Relaxed structures: P42/mnm RuO2(110) on Pm-3m ZrRu(110)

3 cells of RuO2(110) on 4 of ZrRu(110), with [1-10] along [001]; the film is strained by +3.0% and −1.4% in the plane and +0.5% along its normal. The learned potential PET-MAD placed the film on the substrate, for up to three pairs of terminations. DFT then relaxed up to 6 Å on each side of the interface, with the rest of the substrate held and the rest of the film rigid, and the same atoms of each slab alone.

The interface (48 O, 44 Ru and 20 Zr atoms), relaxed in r2SCAN+rVV10:
112
Lattice="6.5082 0 0 0 9.204 0 0 0 35.84" pbc="T T F"
Zr 0.007 0 6.643
Zr 3.261 0 6.643
Zr 0.007 4.602 6.643
Zr 3.261 4.602 6.643
Ru 1.634 2.298 6.892
Ru 4.888 2.298 6.892
Ru 1.634 6.9 6.892
Ru 4.888 6.9 6.892
Zr 0.006 2.301 8.959
Zr 3.26 2.301 8.959
Ru 1.627 4.6 8.979
Ru 4.881 4.6 8.979
Zr 0.006 6.904 8.959
Zr 3.26 6.904 8.959
Ru 1.627 9.202 8.979
Ru 4.881 9.202 8.979
Zr 0 0 11.298
Zr 3.254 0 11.298
Ru 1.627 2.301 11.298
Ru 4.881 2.301 11.298
Zr 0 4.602 11.298
Zr 3.254 4.602 11.298
Ru 1.627 6.903 11.298
Ru 4.881 6.903 11.298
Ru 1.627 4.59 13.541
Ru 1.627 0.009 13.581
Ru 4.881 0.027 13.584
Zr 3.261 2.295 13.565
Zr 6.5 2.295 13.565
Ru 4.881 4.574 13.569
Zr 3.266 6.904 13.638
Zr 6.495 6.904 13.638
Ru 1.627 2.445 15.585
Ru 1.627 6.889 15.609
Ru 4.88 2.286 15.729
Ru 4.88 6.91 15.775
Zr 3.303 4.575 16.12
Zr 6.458 4.575 16.12
Zr 3.304 0.025 16.156
Zr 6.456 0.025 16.156
O 1.626 8.355 17.146
O 1.626 5.405 17.161
O 1.626 2.099 17.464
Ru 4.88 2.238 18.146
O 3.609 0.609 18.246
O 6.151 0.609 18.247
O 3.606 3.856 18.178
O 6.154 3.856 18.178
Ru 4.88 5.479 18.34
Ru 4.88 8.209 18.355
Ru 1.626 3.741 18.57
O 3.486 6.84 18.559
O 6.274 6.84 18.56
Ru 1.626 0.659 18.68
Ru 1.626 6.83 18.695
O 1.626 2.239 19.802
O 1.626 5.25 19.803
O 1.626 8.359 19.862
O 4.879 2.234 20.342
O 4.879 5.281 20.428
O 4.879 8.371 20.433
Ru 4.879 0.708 21.628
Ru 4.879 3.746 21.626
O 0.342 0.696 21.693
O 2.908 0.696 21.696
Ru 1.625 2.234 21.718
O 0.335 3.761 21.692
O 2.915 3.761 21.695
Ru 1.625 5.289 21.726
O 0.342 6.825 21.711
O 2.908 6.825 21.714
Ru 4.879 6.827 21.662
Ru 1.625 8.36 21.751
O 4.879 2.226 22.925
O 4.879 5.294 22.925
O 4.879 8.362 22.925
O 1.62 2.227 23.619
O 1.62 5.295 23.619
O 1.62 8.363 23.619
Ru 1.62 0.692 24.847
Ru 1.62 3.76 24.847
Ru 1.62 6.828 24.847
O 3.606 0.695 24.86
O 6.142 0.695 24.863
Ru 4.874 2.228 24.879
O 3.606 3.763 24.86
O 6.142 3.763 24.863
Ru 4.874 5.296 24.879
O 3.606 6.831 24.86
O 6.142 6.831 24.863
Ru 4.874 8.364 24.879
O 1.623 2.225 26.075
O 1.623 5.293 26.075
O 1.623 8.361 26.075
O 4.872 2.225 26.822
O 4.872 5.293 26.822
O 4.872 8.361 26.822
Ru 1.617 2.222 27.937
Ru 1.617 5.29 27.937
Ru 1.617 8.358 27.937
O 0.371 0.688 28.092
O 2.864 0.691 28.096
Ru 4.871 0.691 28.119
O 0.371 3.756 28.092
O 2.864 3.759 28.096
Ru 4.871 3.759 28.119
O 0.371 6.824 28.092
O 2.864 6.827 28.096
Ru 4.871 6.827 28.119
O 4.871 2.225 29.217
O 4.871 5.293 29.217
O 4.871 8.361 29.217

The strained slab of P42/mnm RuO2(110) alone (48 O and 24 Ru atoms), relaxed in r2SCAN+rVV10:
72
Lattice="6.5082 0 0 0 9.204 0 0 0 25.6" pbc="T T F"
O 1.623 2.282 6.867
O 1.623 5.35 6.867
O 1.623 8.418 6.868
Ru 1.624 0.749 7.953
O 3.632 0.748 8.005
O 6.125 0.748 8.006
Ru 1.624 3.816 7.953
O 3.632 3.816 8.005
O 6.125 3.816 8.006
Ru 1.624 6.884 7.953
O 3.632 6.884 8.005
O 6.125 6.884 8.006
Ru 4.878 2.282 8.156
Ru 4.878 5.35 8.156
Ru 4.878 8.418 8.156
O 1.624 2.282 9.28
O 1.624 5.351 9.281
O 1.624 8.418 9.28
O 4.878 2.282 10.006
O 4.878 5.35 10.006
O 4.878 8.418 10.006
O 0.348 0.749 11.21
O 2.899 0.748 11.212
Ru 4.878 0.748 11.233
Ru 1.624 2.283 11.193
O 0.348 3.816 11.21
O 2.899 3.816 11.213
Ru 4.878 3.816 11.233
Ru 1.624 5.351 11.193
O 0.348 6.885 11.21
O 2.899 6.885 11.213
Ru 4.878 6.884 11.233
Ru 1.624 8.419 11.193
O 4.879 2.282 12.453
O 4.879 5.35 12.453
O 4.879 8.418 12.453
O 1.62 2.284 13.147
O 1.62 5.352 13.147
O 1.62 8.42 13.147
Ru 1.62 0.749 14.375
O 3.606 0.751 14.388
O 6.142 0.751 14.391
Ru 4.873 2.285 14.407
Ru 1.62 3.817 14.375
O 3.606 3.819 14.388
O 6.142 3.82 14.391
Ru 4.873 5.353 14.407
Ru 1.62 6.885 14.375
O 3.606 6.887 14.388
O 6.142 6.887 14.391
Ru 4.873 8.421 14.407
O 1.623 2.282 15.602
O 1.623 5.35 15.602
O 1.623 8.418 15.602
O 4.871 2.281 16.35
O 4.871 5.349 16.35
O 4.871 8.417 16.35
Ru 1.617 2.279 17.465
Ru 1.617 5.347 17.465
Ru 1.617 8.415 17.465
O 0.371 0.745 17.619
O 2.863 0.747 17.624
Ru 4.871 0.748 17.646
O 0.371 3.813 17.619
O 2.863 3.815 17.624
Ru 4.871 3.816 17.646
O 0.371 6.881 17.619
O 2.863 6.883 17.624
Ru 4.871 6.884 17.646
O 4.871 2.282 18.744
O 4.871 5.35 18.744
O 4.871 8.418 18.744
